Relaxed crystal structures

RbFe3O6 (P63/m), relaxed in r2SCAN+U:
{"group": "P6_3/m", "cell": {"a": 5.089, "c": 13.476}, "sites": [["Rb", "2c", "1/3", "2/3", 0.25], ["Fe", "2b", 0, 0, 0], ["Fe", "4f", "1/3", "2/3", -0.0093], ["O", "12i", 0.3079, -0.0077, 0.0741]]}

Ag2FeO3 (C2/m), relaxed in r2SCAN+U:
{"group": "C2/m", "cell": {"a": 5.386, "b": 9.302, "c": 6.504, "beta": 106.04}, "sites": [["Ag", "2a", 0, 0, 0], ["Ag", "2d", 0, 0.5, 0.5], ["Ag", "4g", 0, 0.3279, 0], ["Fe", "4h", 0, 0.1673, 0.5], ["O", "4i", 0.0851, 0, 0.3309], ["O", "8j", 0.1238, 0.3213, 0.3302]]}

NaAg3Fe2O6 (C2/m), relaxed in r2SCAN+U:
{"group": "C2/m", "cell": {"a": 5.304, "b": 9.195, "c": 6.442, "beta": 106.32}, "sites": [["Na", "2a", 0, 0, 0], ["Ag", "2d", 0, 0.5, 0.5], ["Ag", "4h", 0, 0.1765, 0.5], ["Fe", "4g", 0, 0.3336, 0], ["O", "4i", 0.4455, 0, 0.1731], ["O", "8j", 0.1343, 0.1914, 0.829]]}

AgFe2O4 (C2/m), relaxed in r2SCAN+U:
{"group": "C2/m", "cell": {"a": 10.548, "b": 5.848, "c": 7.074, "beta": 118.47}, "sites": [["Ag", "2c", 0, 0, 0.5], ["Ag", "2d", 0, 0.5, 0.5], ["Fe", "2a", 0, 0, 0], ["Fe", "2b", 0, 0.5, 0], ["Fe", "4e", 0.25, 0.25, 0], ["O", "4i", 0.8783, 0, 0.1735], ["O", "8j", 0.1263, 0.2365, 0.1519], ["O", "4i", 0.3861, 0, 0.1693]]}

RbFe2V2O8 (P-1), relaxed in r2SCAN+U:
{"group": "P-1", "cell": {"a": 5.018, "b": 5.023, "c": 8.901, "alpha": 89.43, "beta": 73.89, "gamma": 60.85}, "sites": [["Rb", "1a", 0, 0, 0], ["Fe", "2i", 0.3456, 0.8428, 0.4969], ["V", "2i", 0.1415, 0.4304, 0.2918], ["O", "2i", 0.0884, 0.1278, 0.366], ["O", "2i", 0.2258, 0.2192, 0.6464], ["O", "2i", 0.2738, 0.3627, 0.1003], ["O", "2i", 0.4226, 0.4509, 0.366]]}

RbFe2O4 (C2/m), relaxed in r2SCAN+U:
{"group": "C2/m", "cell": {"a": 10.195, "b": 6.035, "c": 7.5, "beta": 117.84}, "sites": [["Rb", "4i", 0.3291, 0, 0.4946], ["Fe", "2a", 0, 0, 0], ["Fe", "2b", 0, 0.5, 0], ["Fe", "4e", 0.25, 0.25, 0], ["O", "4i", 0.9025, 0, 0.1521], ["O", "8j", 0.1409, 0.2501, 0.1541], ["O", "4i", 0.3804, 0, 0.1506]]}
